Relaxed structures from a DFT study of interstitial Ni in Ni5Al3 (Cmmm)

They can include metastable forms and reference structures, such as a clean host or a free molecule. Learned potentials proposed many of the starting structures, and made any amorphous part.

A periodic cell (Al48Ni81), relaxed in r2SCAN:
129
Lattice="-6.5772 7.4016 -7.4559 -6.5772 -7.4016 7.4559 6.5772 7.4016 7.4559" pbc="T T T"
Al -6.862 5.66 -5.593
Ni -6.504 7.402 -3.808
Al -3.381 7.402 -3.804
Ni -4.934 5.413 -3.572
Al -3.298 2.046 -1.871
Al -9.842 2.063 -1.877
Ni -8.057 3.71 -1.864
Al -3.265 5.339 -1.852
Al -6.584 5.776 -1.872
Ni -4.749 7.402 -1.865
Ni -1.835 7.402 -1.906
Al -3.265 9.464 -1.852
Ni -5.092 3.664 -1.839
Ni -6.566 0 -0.001
Ni -8.186 1.849 -0.032
Ni -4.939 1.848 0.003
Ni -1.685 1.843 -0.04
Ni -9.83 3.737 -0.03
Al -6.562 3.712 -0.018
Ni -3.295 3.705 0.001
Al -0.026 3.723 -0.009
Ni -4.923 5.555 -0.016
Ni -1.648 5.562 0.001
Ni -6.557 7.402 -0.014
Al -3.275 7.402 -0.012
Ni -0.004 7.402 0.002
Ni -4.922 9.248 -0.016
Ni -1.648 9.241 0.001
Al -0.026 11.081 -0.01
Ni -13.081 0 0.079
Al -9.959 0 0.074
Al -6.581 -1.65 1.863
Ni -11.365 -1.027 1.863
Ni -8.38 0 1.863
Ni -4.774 0 1.863
Ni -1.893 0 1.863
Ni -11.366 1.027 1.863
Al -6.581 1.651 1.863
Al -0.285 1.743 1.863
Al -3.303 2.072 1.863
Al -9.579 2.265 1.863
Ni 1.482 3.628 1.863
Ni -5.113 3.708 1.863
Ni -7.936 3.823 1.863
Ni -1.514 3.762 1.863
Al -3.314 5.355 1.863
Al -6.535 5.808 1.863
Al 0.015 5.762 1.863
Ni -4.727 7.402 1.863
Ni -1.814 7.402 1.863
Al 0.015 9.042 1.863
Al -3.314 9.448 1.863
Ni -1.514 11.041 1.863
Ni 1.481 11.176 1.863
Al -6.562 -3.711 3.744
Ni -4.939 -1.847 3.723
Ni -6.566 0 3.727
Al -3.321 0 3.737
Ni -4.939 1.848 3.723
Al -6.562 3.712 3.744
Ni -3.295 3.705 3.726
Al -0.026 3.723 3.736
Ni 1.642 5.546 3.721
Ni -4.922 5.555 3.742
Ni -1.648 5.562 3.725
Ni -6.557 7.402 3.74
Al -3.276 7.402 3.738
Ni -0.004 7.402 3.724
Ni -4.922 9.248 3.742
Ni -1.648 9.241 3.725
Ni 1.641 9.257 3.721
Al -0.026 11.081 3.736
Ni -8.186 -1.849 3.758
Ni -1.685 -1.842 3.766
Ni -8.186 1.849 3.758
Ni -1.685 1.843 3.766
Ni -9.83 3.737 3.756
Ni 1.643 1.989 3.883
Ni -8.057 -3.71 5.59
Ni -5.092 -3.663 5.565
Al -3.298 -2.046 5.597
Al -6.575 -1.63 5.601
Ni -4.769 0 5.605
Ni -1.813 0 5.588
Al -6.575 1.63 5.601
Al -0.007 1.626 5.584
Al -3.298 2.046 5.597
Ni -8.057 3.711 5.59
Ni -5.092 3.664 5.565
Ni -1.48 3.692 5.592
Ni 1.485 3.738 5.617
Al -3.265 5.339 5.579
Al 3.28 5.356 5.585
Al -6.584 5.776 5.598
Al 0.002 5.772 5.582
Ni -4.749 7.402 5.591
Ni -1.835 7.402 5.632
Ni 1.808 7.402 5.577
Ni 4.764 7.402 5.594
Al 0.002 9.031 5.582
Ni -4.934 -5.413 7.298
Ni -4.934 5.413 7.299
Ni -1.626 -1.823 7.45
Ni -1.626 1.824 7.45
Ni -3.253 3.665 7.426
Al 0.015 3.69 7.438
Ni -1.609 5.553 7.424
Ni 4.893 5.559 7.416
Al 3.256 7.402 7.445
Ni -4.936 -1.855 7.461
Al -3.29 0 7.462
Ni -4.936 1.856 7.461
Ni 3.283 3.697 7.456
Ni 1.638 5.554 7.459
Al -3.296 -2.077 9.319
Ni -4.758 0 9.319
Ni -1.81 0 9.319
Al 0.043 1.594 9.319
Al -3.296 2.077 9.319
Ni -1.359 3.579 9.319
Ni 1.464 3.694 9.319
Al -3.002 5.136 9.319
Al 3.274 5.33 9.319
Ni -1.626 -1.823 11.188
Al -3.29 0 11.176
Ni -1.626 1.824 11.188
Ni -3.253 3.665 11.212
Ni 3.283 3.697 11.181
Al -0.007 1.626 13.054

A periodic cell (Al48Ni81), relaxed in r2SCAN:
129
Lattice="-6.5772 7.4016 -7.4559 -6.5772 -7.4016 7.4559 6.5772 7.4016 7.4559" pbc="T T T"
Al -6.58 5.758 -5.6
Ni -4.94 5.577 -3.763
Ni -6.573 7.397 -3.724
Al -3.31 7.389 -3.715
Al -2.998 2.114 -2.006
Ni -5.08 3.865 -2.001
Al -9.872 2.058 -1.874
Al -3.253 5.345 -1.857
Al -6.588 5.762 -1.861
Ni -4.765 7.385 -1.857
Ni -1.817 7.401 -1.854
Ni -8.064 3.713 -1.842
Al -3.32 9.465 -1.837
Ni -4.933 1.85 -1.026
Ni -6.533 0.059 -0.002
Al -3.402 0.095 -0.002
Ni -8.264 1.845 -0.002
Ni -1.6 1.855 -0.002
Al -6.462 3.605 -0.002
Ni -3.332 3.641 -0.001
Ni -8.199 5.523 -0.002
Ni -1.638 5.546 -0.002
Ni -4.926 5.551 -0.002
Ni -6.573 7.394 -0.002
Al -3.289 7.395 -0.002
Ni -1.643 9.248 -0.002
Al -0.006 11.1 -0.002
Ni -4.932 1.85 1.023
Ni -1.8 -0.013 1.839
Ni -8.065 3.713 1.839
Al -3.32 9.465 1.833
Ni -1.488 11.1 1.841
Al -6.612 -1.645 1.853
Ni -8.472 -0.065 1.863
Ni -11.347 0.003 1.863
Al 0.008 1.643 1.871
Al -9.873 2.058 1.871
Ni 1.483 3.698 1.863
Ni -1.392 3.766 1.863
Al -3.252 5.346 1.853
Al -6.588 5.762 1.858
Al 0.023 5.779 1.851
Ni -4.765 7.385 1.854
Ni -1.817 7.401 1.851
Al 0.016 9.037 1.871
Ni 1.459 11.092 1.871
Ni -4.785 -0.164 1.997
Al -6.866 1.587 2.002
Al -2.998 2.114 2.002
Ni -5.08 3.865 1.997
Ni -1.718 9.245 3.643
Ni -8.221 -1.851 3.726
Ni -1.644 -1.85 3.726
Al -3.239 0 3.744
Ni -4.932 1.85 3.653
Ni 1.645 1.85 3.734
Al -6.625 3.7 3.744
Al 0.023 3.713 3.741
Ni 3.285 3.705 3.732
Ni 1.653 5.525 3.693
Ni -1.643 5.551 3.726
Ni -6.573 7.397 3.721
Al -3.31 7.389 3.711
Ni -0.016 7.377 3.694
Al -0.048 11.102 3.708
Ni -4.924 -1.876 3.76
Ni -6.593 -0.025 3.759
Ni -8.296 1.843 3.809
Ni -1.569 1.857 3.809
Ni -3.271 3.725 3.759
Ni -4.94 5.577 3.76
Ni 1.645 9.252 3.799
Al -0.29 8.988 5.45
Ni 1.793 7.237 5.455
Ni -5.095 -3.704 5.589
Ni -7.97 -3.636 5.59
Al -3.284 -2.057 5.597
Al -6.554 -1.623 5.601
Ni -4.746 0.01 5.581
Ni -1.799 0.002 5.612
Al -6.562 1.636 5.581
Al 0.033 1.637 5.619
Al -3.303 2.065 5.581
Ni -8.065 3.699 5.611
Ni -5.118 3.691 5.581
Ni -1.47 3.701 5.602
Ni 1.478 3.717 5.599
Al -3.31 5.323 5.601
Al 3.301 5.34 5.594
Al -6.58 5.758 5.597
Al -0.035 5.756 5.599
Ni -1.894 7.336 5.59
Ni -4.77 7.404 5.589
Ni 4.777 7.389 5.614
Ni -4.932 -5.551 7.454
Al -6.537 -3.694 7.454
Ni -3.302 -3.696 7.454
Ni -4.916 -1.835 7.454
Ni -6.571 0.006 7.454
Al -3.281 0.002 7.454
Ni -4.932 1.85 7.454
Ni -1.644 1.854 7.454
Ni 1.645 1.85 7.454
Ni -3.293 3.694 7.454
Al 0.002 3.707 7.454
Ni 3.285 3.708 7.454
Ni -4.949 5.535 7.454
Ni -1.649 5.556 7.454
Ni 1.639 5.55 7.454
Ni 4.912 5.579 7.454
Ni -6.562 7.396 7.454
Al -3.327 7.395 7.454
Al -3.284 -2.057 9.312
Ni -4.746 0.01 9.327
Ni -1.799 0.002 9.297
Al 0.033 1.637 9.289
Al -3.303 2.065 9.327
Ni -1.471 3.701 9.307
Ni 1.478 3.717 9.31
Al -3.31 5.323 9.307
Al 3.301 5.34 9.314
Ni -1.569 1.857 11.1
Ni -3.271 3.725 11.15
Ni -1.644 -1.851 11.182
Al -3.239 0 11.164
Ni 1.645 1.85 11.174
Al 0.023 3.713 11.167
Ni 3.285 3.706 11.176
Al 0.008 1.642 13.037

A periodic cell (Al48Ni81), relaxed in r2SCAN:
129
Lattice="-6.5772 7.4016 -7.4559 -6.5772 -7.4016 7.4559 6.5772 7.4016 7.4559" pbc="T T T"
Al -6.604 5.75 -5.588
Ni -4.923 5.531 -3.699
Al -3.308 2.055 -1.868
Ni -8.019 3.695 -1.9
Ni -5.1 3.7 -1.855
Al -3.303 5.353 -1.868
Al -6.564 5.773 -1.879
Ni -4.765 7.414 -1.877
Al -3.288 9.475 -1.872
Al -9.913 2.05 -1.808
Ni -1.816 7.434 -1.845
Ni -11.488 0.832 -0.001
Ni -8.177 1.847 -0.001
Ni -4.933 1.851 -0.001
Ni -1.687 1.855 -0.001
Al -6.587 3.716 -0.001
Ni -3.286 3.714 -0.001
Ni -9.565 3.814 -0.001
Al -0.316 3.862 -0.002
Ni -8.128 5.639 -0.001
Ni -4.935 5.559 -0.001
Ni -1.734 5.662 -0.001
Ni -6.545 7.434 -0.001
Al -3.333 7.448 -0.001
Ni -1.632 9.262 -0.001
Al 0.048 1.652 1.805
Al -9.913 2.05 1.805
Ni -1.815 7.434 1.842
Al -6.563 -1.651 1.865
Ni -8.336 0.001 1.932
Ni -4.766 0.002 1.852
Ni -1.846 0.007 1.898
Al -6.557 1.647 1.865
Al -3.308 2.055 1.865
Ni -8.019 3.695 1.898
Ni -5.099 3.7 1.852
Ni -1.529 3.701 1.932
Al -3.303 5.353 1.865
Al -6.564 5.773 1.877
Al -0.031 5.796 1.879
Ni -4.765 7.414 1.874
Al 0.008 9.048 1.86
Al -3.288 9.475 1.869
Ni -1.476 11.097 1.864
Ni 1.476 11.115 1.855
Ni -11.301 -0.133 2.01
Ni 1.436 3.835 2.01
Ni -3.287 -3.701 3.737
Ni -8.221 -1.85 3.727
Ni -4.942 -1.829 3.696
Ni -1.644 -1.85 3.727
Ni -6.569 0.013 3.733
Al -3.308 -0.002 3.736
Ni 0 0.001 3.716
Ni -1.644 1.833 3.72
Ni -8.221 1.869 3.72
Ni -4.933 1.851 3.735
Ni 1.645 1.851 3.719
Al -6.557 3.704 3.736
Ni -3.296 3.689 3.733
Ni -4.923 5.531 3.696
Ni -1.644 5.552 3.727
Al -3.248 7.415 3.692
Ni 0.009 7.414 3.72
Al 3.269 7.4 3.717
Ni -1.644 9.27 3.733
Ni 1.645 9.252 3.718
Al 0.021 11.105 3.717
Ni 3.281 11.091 3.72
Al -9.825 0.013 3.761
Al -0.04 3.689 3.761
Ni 1.636 5.573 3.757
Ni -5.142 -3.566 5.443
Ni -4.723 7.268 5.443
Ni -8.106 -3.7 5.521
Ni -1.759 7.402 5.521
Al -3.261 -2.048 5.585
Al -6.608 -1.606 5.574
Ni -4.764 -0.011 5.599
Ni -1.812 0.006 5.589
Al -6.569 1.646 5.593
Al 0 1.629 5.584
Al -3.296 2.056 5.593
Ni -8.053 3.696 5.589
Ni -5.101 3.713 5.599
Ni -1.472 3.669 5.611
Ni 1.477 3.69 5.579
Al -3.257 5.307 5.574
Al 3.277 5.331 5.577
Al -6.604 5.75 5.585
Al 0.015 5.751 5.588
Ni 1.812 7.404 5.601
Ni 4.731 7.409 5.555
Al 0.02 9.049 5.588
Ni -4.954 -4.531 7.454
Ni -4.943 -1.917 7.454
Ni -6.56 -0.005 7.454
Al -3.301 -0.018 7.454
Ni -1.655 1.842 7.455
Ni -4.932 1.851 7.454
Ni 1.645 1.851 7.455
Al -6.564 3.72 7.454
Ni -3.305 3.707 7.454
Al 0.045 3.656 7.455
Ni 3.257 3.67 7.454
Ni -1.554 5.442 7.454
Ni 1.648 5.544 7.455
Ni 4.841 5.464 7.454
Ni -4.922 5.619 7.455
Al -2.972 7.241 7.454
Ni 6.277 7.289 7.454
Ni -0.002 7.389 7.454
Al 3.3 7.388 7.454
Al -3.261 -2.048 9.324
Ni -4.764 -0.011 9.31
Ni -1.812 0.006 9.32
Al 0 1.629 9.325
Al -3.296 2.056 9.316
Ni -1.472 3.669 9.298
Ni 1.477 3.69 9.33
Al -3.257 5.308 9.335
Al 3.277 5.331 9.332
Al -0.04 3.689 11.148
Ni -3.288 -3.701 11.172
Ni -1.644 -1.85 11.182
Ni 0 0.001 11.193
Ni -1.644 1.833 11.189
Ni 1.645 1.851 11.19
Al 0.048 1.652 13.104

A periodic cell (Al48Ni81), relaxed in r2SCAN:
129
Lattice="-6.5772 7.4016 -7.4559 -6.5772 -7.4016 7.4559 6.5772 7.4016 7.4559" pbc="T T T"
Al -6.577 5.741 -5.582
Ni -8.18 5.524 -3.706
Ni -4.974 5.524 -3.706
Al -3.41 7.402 -3.659
Al -9.928 2.079 -1.896
Al -3.226 2.079 -1.896
Ni -8.071 3.694 -1.864
Ni -5.083 3.694 -1.864
Al -3.285 5.342 -1.867
Ni -1.818 7.402 -1.879
Al -3.285 9.462 -1.867
Al -6.577 5.737 -1.848
Ni -4.801 7.402 -1.812
Ni -5.575 0.001 -0.002
Al -3.191 0.001 -0.002
Ni -1.619 1.871 -0.002
Ni -8.387 2.051 -0.002
Ni -4.768 2.052 -0.002
Al -6.577 3.695 -0.002
Ni -3.196 3.772 -0.002
Ni -8.226 5.542 -0.002
Ni -4.928 5.542 -0.002
Ni -1.614 5.589 -0.002
Al -3.274 7.402 -0.002
Ni -1.614 9.215 -0.002
Ni -3.196 11.032 -0.002
Ni -1.619 12.933 -0.002
Al -6.577 -1.57 1.792
Al -6.577 1.571 1.792
Al -6.577 5.737 1.844
Ni -4.801 7.402 1.808
Ni -11.377 0.001 1.88
Ni -1.777 0 1.88
Al 0 1.661 1.873
Al -9.929 2.079 1.892
Al -3.226 2.079 1.892
Ni -8.072 3.694 1.86
Ni -5.083 3.694 1.86
Ni -1.447 3.729 1.877
Ni 1.447 3.729 1.877
Al -3.285 5.342 1.863
Al 0 5.783 1.878
Ni -1.818 7.402 1.875
Al 0 9.021 1.878
Al -3.285 9.462 1.863
Ni -1.447 11.075 1.877
Ni 1.447 11.075 1.877
Ni -8.552 0.001 2.036
Ni -4.603 0 2.036
Ni -9.866 -3.7 3.726
Ni -3.289 -3.7 3.726
Al -6.577 -3.644 3.694
Ni -8.239 -1.833 3.725
Ni -4.916 -1.833 3.725
Ni -6.577 0.001 3.704
Ni -8.238 1.834 3.725
Ni -4.916 1.834 3.725
Ni -1.603 1.878 3.75
Ni 1.603 1.879 3.75
Al -6.577 3.645 3.694
Ni -3.289 3.701 3.726
Ni -8.18 5.524 3.702
Ni -4.974 5.524 3.702
Ni -1.661 5.568 3.727
Ni 1.661 5.568 3.727
Al -3.41 7.402 3.655
Ni 0 7.402 3.748
Ni -1.661 9.236 3.727
Ni 1.661 9.236 3.727
Al -3.167 0 3.797
Ni 0 0 3.75
Al 0 3.757 3.758
Al 0 11.047 3.758
Ni -1.975 7.402 5.416
Ni 1.975 7.402 5.416
Ni -8.024 -3.673 5.575
Ni -5.13 -3.673 5.575
Al -3.292 -2.059 5.589
Al -6.577 -1.618 5.574
Ni -4.759 0.001 5.577
Ni -1.777 0.001 5.644
Al -6.577 1.619 5.574
Al 0 1.665 5.607
Al -3.292 2.06 5.589
Ni -8.024 3.674 5.575
Ni -5.13 3.674 5.575
Ni -1.494 3.709 5.592
Ni 1.495 3.709 5.592
Al -3.351 5.324 5.56
Al 3.351 5.324 5.56
Al -6.577 5.741 5.579
Ni -4.8 7.402 5.572
Ni 4.8 7.402 5.572
Al 0 5.832 5.66
Al 0 8.973 5.66
Ni -4.958 -5.531 7.454
Al -6.577 -3.673 7.454
Ni -3.381 -3.63 7.454
Ni -4.963 -1.813 7.454
Ni -6.577 0 7.454
Al -3.303 0.001 7.454
Ni 0 0.001 7.454
Ni -4.963 1.814 7.454
Ni -1.649 1.861 7.454
Ni 1.649 1.861 7.454
Ni -3.381 3.631 7.454
Al -6.577 3.674 7.454
Al 0 3.708 7.454
Ni -1.81 5.351 7.454
Ni 1.809 5.351 7.454
Ni -4.958 5.532 7.454
Al -3.386 7.402 7.454
Ni -1.002 7.402 7.454
Al -3.292 -2.059 9.319
Ni -4.759 0 9.331
Ni -1.777 0.001 9.264
Al 0 1.666 9.3
Al -3.292 2.06 9.319
Ni -1.495 3.709 9.316
Ni 1.494 3.709 9.316
Al -3.351 5.324 9.348
Al 3.351 5.324 9.348
Al -3.167 0 11.11
Ni -3.289 -3.7 11.182
Ni 0 0.001 11.158
Ni -1.603 1.879 11.158
Ni 1.603 1.879 11.158
Al 0 1.661 13.035
Ni 0 0 14.91

A periodic cell (Al48Ni81), relaxed in r2SCAN:
129
Lattice="-6.5772 7.4016 -7.4559 -6.5772 -7.4016 7.4559 6.5772 7.4016 7.4559" pbc="T T T"
Al -6.547 5.756 -5.557
Ni -9.863 3.701 -3.722
Al -6.597 3.725 -3.715
Ni -3.299 3.704 -3.723
Ni -4.925 5.557 -3.713
Ni -4.925 9.247 -3.713
Al -3.229 1.987 -1.865
Al -9.861 2.056 -1.866
Ni -8.067 3.707 -1.866
Ni -5.082 3.697 -1.866
Al -3.282 5.339 -1.866
Al -6.577 5.765 -1.866
Ni -4.763 7.402 -1.866
Ni -1.816 7.402 -1.865
Al -3.282 9.465 -1.866
Al -9.879 0 -0.001
Ni -6.558 0 0.015
Ni -8.217 1.839 -0.011
Ni -4.992 1.929 0.001
Ni -9.863 3.701 -0.01
Al -6.597 3.725 -0.016
Ni -3.298 3.704 -0.009
Ni -1.652 5.54 -0.006
Ni -4.925 5.556 -0.018
Al -3.262 7.402 -0.02
Ni -0.048 7.402 -0.033
Ni -4.925 9.247 -0.018
Ni -1.652 9.264 -0.006
Ni -12.96 0 0.12
Ni -1.599 1.998 0.134
Ni -1.6 12.806 0.134
Al -3.707 0 0.177
Ni -1.831 0 1.785
Ni -8.055 3.666 1.833
Al -6.547 5.756 1.826
Ni -4.709 7.402 1.813
Al -6.604 -1.656 1.869
Ni -11.286 0 1.912
Ni -8.398 0 1.858
Al 0.03 1.646 1.899
Al -6.604 1.657 1.869
Al -9.866 2.063 1.862
Al -3.314 2.083 1.887
Ni -5.106 3.711 1.853
Ni -1.478 3.736 1.892
Ni 1.471 3.691 1.872
Al -3.289 5.34 1.862
Al -0.027 5.745 1.855
Ni -1.821 7.402 1.866
Al -0.027 9.058 1.855
Al -3.289 9.464 1.862
Ni -1.478 11.068 1.892
Ni 1.471 11.113 1.872
Ni -4.875 0 2.044
Al 2.872 7.402 3.548
Ni -8.177 5.405 3.591
Ni -6.383 7.402 3.605
Al -6.553 -3.682 3.723
Ni -8.229 -1.861 3.731
Ni -1.647 -1.847 3.721
Al -9.839 0 3.745
Al -3.246 0 3.728
Ni -0.007 0 3.727
Ni -1.648 1.848 3.721
Ni -8.229 1.862 3.731
Al -6.553 3.682 3.723
Ni -3.286 3.701 3.734
Al -0.02 3.677 3.741
Ni 3.279 3.698 3.733
Ni -4.915 5.529 3.732
Ni 1.585 5.473 3.724
Ni -1.64 5.563 3.736
Al -3.302 7.402 3.726
Ni 0.019 7.402 3.71
Ni -1.639 9.24 3.736
Ni 1.585 9.331 3.724
Ni -4.939 -1.848 3.752
Ni -6.625 0 3.758
Ni -4.939 1.848 3.752
Ni -8.049 -3.705 5.59
Ni -5.101 -3.711 5.59
Al -3.288 -2.06 5.59
Al -6.587 -1.646 5.59
Ni -4.762 0 5.59
Ni -1.805 0 5.59
Al -6.587 1.647 5.59
Al 0 1.637 5.59
Al -3.288 2.061 5.59
Ni -8.049 3.706 5.59
Ni -5.101 3.712 5.59
Ni -1.49 3.695 5.59
Ni 1.495 3.705 5.59
Al -3.283 5.346 5.59
Al 3.349 5.415 5.591
Al -6.633 5.802 5.59
Al -0.012 5.761 5.59
Ni -4.763 7.402 5.59
Ni -1.81 7.402 5.59
Ni 1.791 7.402 5.59
Al -0.012 9.042 5.59
Ni 4.764 7.402 6.615
Ni -4.915 -5.528 7.449
Ni -4.939 -1.847 7.428
Ni -4.939 1.848 7.428
Ni -3.285 3.701 7.446
Al -0.02 3.677 7.439
Ni 3.279 3.698 7.447
Ni -4.915 5.529 7.449
Ni -1.64 5.563 7.445
Al -6.553 -3.681 7.458
Ni -1.647 -1.847 7.46
Al -3.246 0 7.453
Ni -0.007 0 7.453
Ni -1.647 1.848 7.46
Al -6.553 3.682 7.458
Ni 1.585 5.473 7.457
Ni -4.876 0 9.137
Al -3.314 -2.083 9.293
Al 0.03 1.646 9.282
Al -3.314 2.084 9.293
Ni -1.478 3.736 9.289
Ni 1.471 3.691 9.308
Al -3.289 5.34 9.318
Al 3.263 5.319 9.343
Ni -1.83 0 9.396
Ni -1.6 1.998 11.047
Ni 1.662 1.873 11.188
Ni -1.813 0.001 12.023
Al -0.055 1.6 13.046

A periodic cell (Al48Ni81), relaxed in r2SCAN:
129
Lattice="-6.5772 7.4016 -7.4559 -6.5772 -7.4016 7.4559 6.5772 7.4016 7.4559" pbc="T T T"
Al -6.581 5.839 -5.671
Al -6.581 3.764 -3.769
Ni -4.92 5.575 -3.738
Ni -4.92 9.243 -3.738
Al -9.807 2.086 -1.902
Al -3.355 2.086 -1.903
Ni -8.028 3.736 -1.888
Ni -5.134 3.736 -1.888
Al -3.296 5.35 -1.874
Al -6.581 5.791 -1.889
Ni -4.763 7.409 -1.886
Al -3.296 9.469 -1.874
Ni -1.781 7.409 -1.819
Al -9.772 0.008 -0.009
Ni -6.581 0.008 -0.009
Al -3.39 0.008 -0.009
Ni -1.007 0.008 -0.009
Ni -8.2 1.878 -0.009
Ni -4.962 1.878 -0.009
Ni -1.813 2.059 -0.009
Al -6.581 3.736 -0.009
Ni -9.778 3.779 -0.009
Ni -3.385 3.779 -0.009
Ni -1.653 5.549 -0.009
Ni -4.967 5.596 -0.009
Al -3.307 7.409 -0.009
Ni -1.653 9.27 -0.009
Ni -1.814 12.76 -0.009
Al -0.004 1.578 1.785
Al -0.004 5.744 1.837
Ni -1.78 7.409 1.801
Al -0.004 9.074 1.838
Al -6.581 -1.653 1.866
Ni -8.358 0.008 1.873
Ni -4.804 0.008 1.873
Al -6.581 1.668 1.867
Al -9.807 2.086 1.885
Al -3.355 2.086 1.885
Ni -8.028 3.736 1.87
Ni -5.134 3.736 1.87
Ni -1.498 3.701 1.854
Ni 1.49 3.701 1.853
Al -3.296 5.35 1.856
Al -6.581 5.79 1.871
Ni -4.763 7.409 1.868
Al -3.296 9.469 1.856
Ni -1.499 11.117 1.853
Ni 1.491 11.117 1.853
Ni -11.184 0.007 2.029
Ni -1.978 0.008 2.029
Al -3.171 7.409 3.648
Al 3.163 7.409 3.648
Ni -9.87 -3.693 3.719
Ni -3.292 -3.693 3.719
Ni -8.184 -1.87 3.743
Ni -4.978 -1.871 3.743
Ni -1.665 -1.826 3.718
Ni -6.581 0.008 3.744
Ni -0.004 0.007 3.697
Ni -1.665 1.841 3.718
Ni -8.184 1.886 3.743
Ni -4.978 1.886 3.743
Ni -3.292 3.708 3.719
Al -0.004 3.652 3.687
Ni -1.607 5.531 3.695
Ni 1.599 5.531 3.695
Ni -4.92 5.575 3.72
Ni -0.004 7.409 3.695
Ni -4.92 9.243 3.72
Ni -1.607 9.287 3.695
Ni 1.599 9.287 3.695
Al -9.748 0.008 3.79
Al -3.415 0.008 3.791
Al -6.581 3.764 3.751
Ni -4.606 7.409 5.409
Ni 4.598 7.409 5.41
Ni -8.076 -3.701 5.585
Ni -5.087 -3.701 5.585
Al -3.289 -2.052 5.582
Al -6.581 -1.658 5.601
Ni -4.805 0.008 5.637
Ni -1.822 0.007 5.57
Al -0.004 1.626 5.567
Al -6.581 1.673 5.601
Al -3.289 2.067 5.582
Ni -8.076 3.716 5.585
Ni -5.087 3.716 5.585
Ni -1.451 3.681 5.568
Ni 1.443 3.681 5.568
Al -3.23 5.331 5.553
Al 3.222 5.331 5.553
Al -0.004 5.748 5.572
Ni -1.781 7.409 5.565
Ni 1.773 7.409 5.565
Al -0.004 9.07 5.572
Al -6.581 5.839 5.653
Ni -4.772 -5.343 7.447
Al -6.581 -3.7 7.447
Ni -4.933 -1.853 7.447
Ni -1.618 -1.806 7.447
Ni -6.581 0.008 7.447
Al -3.278 0.008 7.447
Ni -0.004 0.008 7.447
Ni -1.618 1.821 7.447
Ni 1.61 1.821 7.447
Ni -4.932 1.868 7.447
Ni -3.2 3.638 7.447
Ni 3.192 3.638 7.447
Al -6.581 3.715 7.447
Al -0.004 3.68 7.447
Ni -4.771 5.358 7.447
Ni -1.623 5.539 7.447
Ni 1.615 5.539 7.447
Ni -5.579 7.409 7.447
Al -3.289 -2.052 9.312
Ni -4.804 0.008 9.257
Ni -1.822 0.008 9.324
Al -0.004 1.626 9.327
Al -3.289 2.067 9.312
Ni -1.451 3.681 9.326
Ni 1.443 3.681 9.326
Al -3.23 5.331 9.341
Al 3.222 5.331 9.341
Ni -3.293 -3.693 11.175
Ni -1.665 -1.826 11.176
Ni -0.004 0.008 11.196
Ni -1.665 1.841 11.176
Al -0.004 3.652 11.207
Al -0.004 1.578 13.109
